Relaxed surfaces of Cs2K4Zn2O5 (P42/mnm)

Miller indices refer to the conventional cell with roughly a = 6.9 Å, c = 11.7 Å. A slab's termination, or an adsorbate's site, needn't be the most stable one. Unless it was free, the lattice is the bulk crystal's, which may come from another functional.

A (111) slab (12 Cs, 24 K, 30 O and 12 Zn atoms), relaxed in r2SCAN with the first 26 atoms held:
78
Lattice="9.6858 0 0 4.8429 12.6814 0 0 0 29.2251" pbc="T T F"
Cs 6.634 10.832 12.666
O 9.686 10.832 12.666
Cs 12.738 10.832 12.666
Cs 4.843 4.251 13.248
K 4.843 0.555 13.659
K 7.264 7.199 13.785
K 12.107 7.199 13.785
K 9.686 1.162 13.91
O 4.843 8.473 13.973
O 2.734 2.013 14.262
O 6.951 2.013 14.262
Zn 9.686 10.097 14.446
O 9.686 8.234 14.551
Zn 1.926 3.566 14.904
Zn 7.76 3.566 14.904
O 9.686 3.566 14.904
O 4.843 11.58 15.257
Zn 4.843 9.718 15.362
O 2.734 5.12 15.546
O 6.951 5.12 15.546
O 9.686 11.341 15.835
K 9.686 5.971 15.897
K 7.264 12.615 16.023
K 12.107 12.615 16.023
K 4.843 6.578 16.148
Cs 4.843 2.882 16.559
Cs 7.603 12.531 8.095
Cs 11.769 12.531 8.095
O 4.843 12.617 8.209
Cs 9.686 5.849 8.818
K 9.686 2.3 9.289
K 4.843 3.088 9.377
K 7.207 9.043 9.46
K 12.164 9.043 9.46
O 9.686 10.258 9.473
O 2.042 3.837 9.893
O 7.643 3.837 9.893
Zn 4.843 11.881 9.95
O 4.843 10.041 10.303
Zn 2.933 5.393 10.424
Zn 6.752 5.393 10.424
O 4.843 0.728 10.611
O 4.843 5.29 10.579
Zn 9.686 11.548 10.833
O 7.588 6.969 11.006
O 11.784 6.969 11.006
O 9.686 0.468 11.371
K 4.843 7.734 11.455
K 2.442 1.752 11.557
K 7.244 1.752 11.557
K 9.686 8.408 11.673
Cs 9.686 4.705 12.144
Cs 7.745 9.064 17.032
Cs 11.627 9.064 17.032
O 4.843 8.946 17.129
Cs 9.686 2.36 17.676
K 4.843 11.331 18.123
K 2.488 5.263 18.305
K 7.198 5.263 18.305
K 9.686 11.945 18.505
O 9.686 6.323 18.713
O 4.843 6.276 18.877
O 7.021 12.64 18.875
O 12.351 12.64 18.875
Zn 4.843 8.1 19.087
O 4.843 1.814 19.205
Zn 2.944 1.6 19.39
Zn 6.742 1.6 19.39
Zn 9.686 7.883 19.488
O 9.686 9.584 19.842
O 1.95 3.112 19.855
O 7.736 3.112 19.855
O 4.843 9.599 20.136
K 4.843 4.079 20.437
K 7.208 10.487 20.516
K 12.164 10.487 20.516
K 9.686 4.523 20.663
Cs 9.686 0.9 20.906

A (110) slab (12 Cs, 24 K, 30 O and 12 Zn atoms), relaxed in r2SCAN with the first 30 atoms held:
78
Lattice="9.6858 0 0 0 11.7202 0 0 0 30.7743" pbc="T T F"
Cs 4.843 5.86 12.898
Zn 4.843 0 13.033
O 0 1.681 13.216
O 0 10.039 13.216
K 2.421 2.93 13.529
K 7.264 2.93 13.529
K 2.421 8.79 13.529
K 7.264 8.79 13.529
O 4.843 1.681 13.842
O 4.843 10.039 13.842
Zn 0 0 14.025
Cs 0 5.86 14.159
O 0 0 15.95
Cs 3.052 0 15.95
Cs 6.634 0 15.95
K 0 2.601 15.95
K 4.843 3.259 15.95
O 2.109 4.179 15.95
O 7.577 4.179 15.95
Zn 2.917 5.86 15.95
O 4.843 5.86 15.95
Zn 6.769 5.86 15.95
O 2.109 7.541 15.95
O 7.577 7.541 15.95
K 4.843 8.461 15.95
K 0 9.119 15.95
Cs 0 5.86 17.741
Zn 0 0 17.876
O 4.843 1.681 18.059
O 4.843 10.039 18.059
Zn 0 0 8.528
O 4.843 1.782 8.623
K 2.493 2.759 8.576
K 7.193 2.759 8.576
K 2.493 8.961 8.576
K 7.193 8.961 8.576
O 4.843 9.938 8.623
O 0 1.719 8.815
O 0 10.001 8.815
Zn 4.843 0 9.014
Cs 4.843 5.86 9.358
K 0 3.292 11.001
O 2.735 4.187 10.969
O 6.951 4.187 10.969
Zn 1.888 5.86 11.014
Zn 7.798 5.86 11.014
O 2.735 7.533 10.969
O 6.951 7.533 10.969
K 0 8.428 11.001
O 4.843 0 11.13
K 4.843 2.595 11.122
K 4.843 9.125 11.122
Cs 1.93 0 11.238
Cs 7.756 0 11.238
O 0 5.86 11.335
K 2.406 2.948 18.355
K 7.28 2.948 18.355
K 2.406 8.772 18.355
K 7.28 8.772 18.355
O 0 1.641 18.802
O 0 10.079 18.802
Zn 4.843 0 18.894
Cs 4.843 5.86 18.927
O 0 5.86 20.584
K 4.843 2.615 20.744
O 2.762 4.191 20.685
O 6.924 4.191 20.685
Zn 1.926 5.86 20.74
Zn 7.76 5.86 20.74
O 2.762 7.53 20.685
O 6.924 7.53 20.685
K 4.843 9.105 20.744
Cs 2.022 0 20.779
O 4.843 0 20.804
Cs 7.664 0 20.779
K 0 3.376 20.894
K 0 8.344 20.894
Cs 4.843 5.86 22.439

A (201) slab (16 Cs, 32 K, 40 O and 16 Zn atoms), relaxed in r2SCAN with the first 38 atoms held:
104
Lattice="6.8489 0 0 0 24.4205 0 0 0 29.5281" pbc="T T F"
Zn 5.487 9.711 12.635
O 4.915 11.485 12.558
Cs 4.691 21.894 12.727
K 3.424 18.411 13.028
O 1.933 23.571 12.983
K 3.424 6.517 13.121
K 0 18.727 13.121
K 0 6.832 13.213
O 5.358 1.672 13.258
Cs 1.267 3.349 13.514
Zn 2.063 15.532 13.606
O 1.491 13.759 13.683
O 0 9.329 13.942
O 5.358 4.899 14.201
Zn 4.786 3.126 14.279
Cs 5.582 15.309 14.37
O 1.491 16.986 14.626
K 0 11.826 14.672
K 3.424 12.141 14.764
K 0 24.352 14.764
K 3.424 0.247 14.856
O 4.915 19.508 14.902
Zn 1.362 8.947 15.249
Cs 2.158 21.184 15.158
O 1.933 7.173 15.327
O 3.424 2.744 15.586
O 4.915 22.735 15.845
Zn 5.487 20.961 15.922
Cs 4.691 8.724 16.014
K 3.424 5.241 16.315
O 1.933 10.4 16.27
K 0 5.556 16.408
K 3.424 17.766 16.408
O 5.358 12.922 16.546
K 0 18.082 16.5
Cs 1.267 14.599 16.802
Zn 2.063 2.362 16.893
O 1.491 0.588 16.97
Cs 2.459 23.013 8.304
K 2.992 2.214 8.418
Cs 4.805 13.097 8.372
K 6.141 2.534 8.619
Zn 1.762 11.115 9.049
O 1.72 9.378 9.125
O 3.781 4.448 9.202
O 4.819 0.464 9.281
O 1.907 12.834 9.34
O 4.473 21.576 9.368
Zn 5.487 23.138 9.503
K 3.323 7.224 9.589
Cs 1.2 15.802 9.845
K 6.808 7.756 9.94
K 6.601 20.162 9.983
K 3.316 19.514 10.069
Zn 2.175 4.434 10.233
O 1.288 2.735 10.286
O 5.479 14.755 10.339
O 0.386 22.757 10.251
Zn 4.795 16.35 11.02
O 5.325 18.127 11.021
Cs 5.643 4.447 11.237
O 1.546 5.931 11.195
K 0.09 0.689 11.384
K 3.431 0.972 11.506
K 0.028 12.929 11.542
K 3.423 13.438 11.599
O 4.895 8.166 11.73
Zn 1.406 22.203 11.817
Cs 2.385 9.808 12.002
O 1.775 20.385 12.039
O 3.193 15.986 12.096
O 6.618 20.507 17.432
Cs 5.81 2.265 17.526
O 5.199 16.108 17.489
Zn 4.831 14.29 17.711
O 1.471 3.906 17.798
K 6.848 23.055 17.929
K 0.007 11.101 18.022
K 3.452 23.565 17.987
K 3.514 11.384 18.144
O 4.971 6.142 18.333
Cs 2.218 7.626 18.291
O 1.901 18.366 18.507
Zn 1.371 20.143 18.508
O 4.713 9.338 19.242
O 2.055 21.738 19.189
Zn 5.599 7.639 19.295
O 3.81 13.736 19.278
K 3.177 16.331 19.545
K 6.74 16.979 19.459
K 3.383 4.317 19.588
Cs 4.625 20.691 19.683
K 6.747 4.849 19.939
Zn 2.062 13.356 20.025
O 1.394 11.609 20.247
O 1.048 14.917 20.16
O 5.332 23.659 20.188
O 0.356 7.624 20.326
O 5.144 2.695 20.403
Zn 5.186 0.958 20.479
K 2.716 9.539 20.909
K 6.416 9.859 21.11
Cs 5.884 13.48 21.224
Cs 1.38 23.396 21.156
